Relaxed structures: I41/amd Sn(110) on Fm-3m Pt(111)

6 cells of Sn(110) on 12 of Pt(111), with [1-10] along [01-1]; the film is strained by +1.1% and +0.9% in the plane and −0.6% along its normal. The learned potential PET-MAD placed the film on the substrate, for up to three pairs of terminations. DFT then relaxed up to 6 Å on each side of the interface, with the rest of the substrate held and the rest of the film rigid, and the same atoms of each slab alone.

The interface (Pt72Sn36), relaxed in r2SCAN+rVV10:
108
Lattice="-4.1741 -7.2298 0 8.3482 -4.8199 0 0 0 38.4" pbc="T T F"
Pt 2.785 -11.242 7.296
Pt -1.389 -8.832 7.296
Pt 1.393 -8.832 7.296
Pt 4.176 -8.832 7.296
Pt -2.781 -6.422 7.296
Pt 0.002 -6.422 7.296
Pt 2.785 -6.422 7.296
Pt 5.567 -6.422 7.296
Pt -1.39 -4.012 7.296
Pt 1.393 -4.012 7.296
Pt 4.176 -4.012 7.296
Pt 0.002 -1.602 7.296
Pt 4.175 -10.443 9.587
Pt 0.001 -8.033 9.587
Pt 2.784 -8.033 9.587
Pt 5.566 -8.033 9.587
Pt -1.39 -5.623 9.587
Pt 1.392 -5.623 9.587
Pt 4.175 -5.623 9.587
Pt 6.958 -5.623 9.587
Pt 0.001 -3.213 9.587
Pt 2.784 -3.213 9.587
Pt 5.566 -3.213 9.587
Pt 1.392 -0.803 9.587
Pt 2.783 -9.64 11.839
Pt -1.391 -7.23 11.839
Pt 1.391 -7.23 11.839
Pt 4.174 -7.23 11.839
Pt -2.783 -4.82 11.839
Pt 0 -4.82 11.839
Pt 2.783 -4.82 11.839
Pt 5.566 -4.82 11.839
Pt -1.391 -2.41 11.839
Pt 1.391 -2.41 11.839
Pt 4.174 -2.41 11.839
Pt 0 0 11.839
Pt 2.811 -11.255 14.078
Pt 1.424 -8.851 14.08
Pt 4.197 -8.849 14.086
Pt -2.757 -6.438 14.079
Pt 0.035 -6.439 14.07
Pt 2.817 -6.437 14.091
Pt 5.585 -6.443 14.076
Pt -1.364 -4.032 14.07
Pt 1.426 -4.026 14.08
Pt 4.204 -4.029 14.087
Pt 0.027 -1.62 14.069
Pt 2.814 -1.624 14.083
Pt 0.044 -8.064 16.32
Pt 5.592 -8.066 16.342
Pt -1.35 -5.646 16.324
Pt 1.442 -5.621 16.334
Pt 6.99 -5.641 16.302
Pt 0.041 -3.233 16.322
Pt 1.421 -0.827 16.328
Pt 4.201 -10.451 16.362
Pt 1.429 -10.441 16.354
Pt 2.833 -8.05 16.361
Pt 4.208 -5.654 16.368
Pt 2.831 -3.234 16.376
Pt 4.187 -12.02 18.636
Pt -1.36 -7.303 18.59
Pt 1.418 -7.186 18.577
Pt 0.066 -4.831 18.647
Pt 5.638 -4.806 18.584
Pt -1.404 -2.457 18.583
Pt -2.71 -4.878 18.692
Pt 2.823 -4.878 18.744
Pt 1.353 -2.393 18.678
Pt 4.158 -2.449 18.75
Pt 2.765 -9.655 18.757
Pt 4.214 -7.271 18.771
Sn -0.293 -1.517 20.746
Sn 1.254 -8.49 20.789
Sn -1.214 -5.881 20.752
Sn 4.642 -5.587 20.83
Sn 2.47 -3.301 20.847
Sn 4.326 -9.045 20.878
Sn 2.446 -10.796 22.826
Sn 6.173 -7.777 22.908
Sn -2.998 -7.292 22.904
Sn 0.469 -4.555 22.851
Sn 2.854 -6.424 23.038
Sn -0.419 -9.111 23.176
Sn 2.982 -8.672 24.956
Sn 0.11 -6.785 24.999
Sn 6.457 -5.676 24.994
Sn -2.605 -5.186 24.973
Sn 3.706 -4.244 24.979
Sn 0.89 -2.419 24.954
Sn 3.947 -11.452 27.008
Sn 1.164 -9.846 27.008
Sn -1.618 -8.239 27.008
Sn 4.643 -7.034 27.008
Sn 1.86 -5.427 27.008
Sn -0.923 -3.821 27.008
Sn 4.295 -9.243 29.122
Sn 1.512 -7.637 29.122
Sn -1.271 -6.03 29.122
Sn 4.99 -4.825 29.122
Sn 2.208 -3.218 29.122
Sn -0.575 -1.612 29.122
Sn 2.557 -10.655 31.087
Sn -0.226 -9.049 31.087
Sn 6.035 -7.844 31.087
Sn -3.009 -7.442 31.087
Sn 3.253 -6.237 31.087
Sn 0.47 -4.63 31.087

The strained slab of I41/amd Sn(110) alone (Sn36), relaxed in r2SCAN+rVV10:
36
Lattice="-4.1741 -7.2298 0 8.3482 -4.8199 0 0 0 24" pbc="T T F"
Sn 3.923 -8.541 6.875
Sn 1.137 -6.935 6.877
Sn 7.402 -5.732 6.877
Sn -1.644 -5.331 6.878
Sn 4.619 -4.122 6.875
Sn 1.834 -2.518 6.878
Sn 2.763 -10.485 8.807
Sn -0.021 -8.88 8.81
Sn 6.239 -7.674 8.81
Sn -2.804 -7.275 8.812
Sn 3.456 -6.065 8.807
Sn 0.672 -4.461 8.811
Sn 5.306 -9.62 10.982
Sn 2.524 -8.014 10.98
Sn -0.258 -6.408 10.982
Sn 6.003 -5.203 10.981
Sn 3.221 -3.598 10.982
Sn 0.438 -1.99 10.983
Sn 3.948 -11.42 12.999
Sn 1.166 -9.814 12.999
Sn -1.617 -8.207 12.999
Sn 4.644 -7.002 12.999
Sn 1.861 -5.395 12.999
Sn -0.922 -3.789 12.999
Sn 4.296 -9.211 15.113
Sn 1.513 -7.605 15.113
Sn -1.27 -5.998 15.113
Sn 4.992 -4.793 15.113
Sn 2.209 -3.186 15.113
Sn -0.574 -1.58 15.113
Sn 2.558 -10.623 17.078
Sn -0.225 -9.017 17.078
Sn 6.036 -7.812 17.078
Sn -3.007 -7.41 17.078
Sn 3.254 -6.205 17.078
Sn 0.471 -4.598 17.078
